Relaxed structures: Au(111) on SrO(001) (rock salt structure)

The metal film is strained to fit the substrate, and the learned potential PET-MAD placed it. DFT then relaxed the substrate's upper half and the film's two nearest planes, with the rest of the film rigid.

The substrate's slab alone (20 O and 20 Sr atoms), relaxed in r2SCAN+rVV10:
40
Lattice="3.6347 3.6347 0 -7.2695 10.9042 0 0 0 29.0891" pbc="T T F"
Sr 0 -0.001 5.5
Sr 0 3.634 5.5
Sr -3.635 7.269 5.5
Sr 0 7.269 5.5
Sr -3.635 10.903 5.5
O 1.817 1.817 5.555
O -1.817 5.451 5.555
O 1.817 5.451 5.555
O -5.452 9.086 5.555
O -1.817 9.086 5.555
O 0 0 8.036
Sr 1.817 1.817 8.036
O 0 3.635 8.036
Sr -1.817 5.452 8.036
Sr 1.817 5.452 8.036
O -3.635 7.27 8.036
O 0 7.27 8.036
Sr -5.452 9.087 8.036
Sr -1.817 9.087 8.036
O -3.635 10.904 8.036
Sr 0 0 10.616
O 1.817 1.817 10.644
Sr 0 3.635 10.616
O -1.817 5.452 10.644
O 1.817 5.452 10.644
Sr -3.635 7.269 10.616
Sr 0 7.269 10.616
O -5.452 9.086 10.644
O -1.817 9.086 10.644
Sr -3.635 10.904 10.616
O 0 0 13.1
O 0 3.634 13.1
O -3.635 7.269 13.1
O 0 7.269 13.1
O -3.635 10.904 13.1
Sr 1.817 1.817 13.16
Sr -1.818 5.452 13.16
Sr 1.817 5.452 13.16
Sr -5.452 9.087 13.16
Sr -1.818 9.087 13.16

The strained film alone (36 Au atoms), relaxed in r2SCAN+rVV10:
36
Lattice="3.6347 3.6347 0 -7.2695 10.9042 0 0 0 29.0891" pbc="T T F"
Au 0.854 2.649 15.448
Au -1.166 4.668 15.448
Au 1.661 5.476 15.448
Au -3.185 6.687 15.448
Au -0.358 7.495 15.448
Au -5.204 8.707 15.448
Au -2.377 9.514 15.448
Au -4.396 11.534 15.448
Au -3.589 14.361 15.448
Au -0.789 3.024 17.834
Au 2.038 3.832 17.834
Au -2.809 5.043 17.834
Au 0.018 5.851 17.834
Au -2.001 7.87 17.834
Au -4.02 9.889 17.834
Au -1.193 10.697 17.834
Au -6.039 11.909 17.834
Au -3.212 12.716 17.834
Au -0.395 1.368 20.166
Au 0.413 4.195 20.166
Au -1.606 6.215 20.166
Au 1.221 7.022 20.166
Au -3.626 8.234 20.166
Au -0.799 9.042 20.166
Au -5.645 10.253 20.166
Au -2.818 11.061 20.166
Au -4.837 13.08 20.166
Au 0.817 2.58 22.534
Au -1.203 4.599 22.534
Au 1.624 5.407 22.534
Au -3.222 6.618 22.534
Au -0.395 7.426 22.534
Au -5.241 8.638 22.534
Au -2.414 9.445 22.534
Au -4.433 11.465 22.534
Au -3.626 14.292 22.534
